Relaxed crystal structures

Tl2BeGeTe4 (I-42m), relaxed in r2SCAN+rVV10:
{"group": "I-42m", "cell": {"a": 8.439, "c": 6.625}, "sites": [["Tl", "4c", 0, 0.5, 0], ["Be", "2a", 0, 0, 0], ["Ge", "2b", 0, 0, 0.5], ["Te", "8i", 0.1627, 0.1627, 0.2383]]}
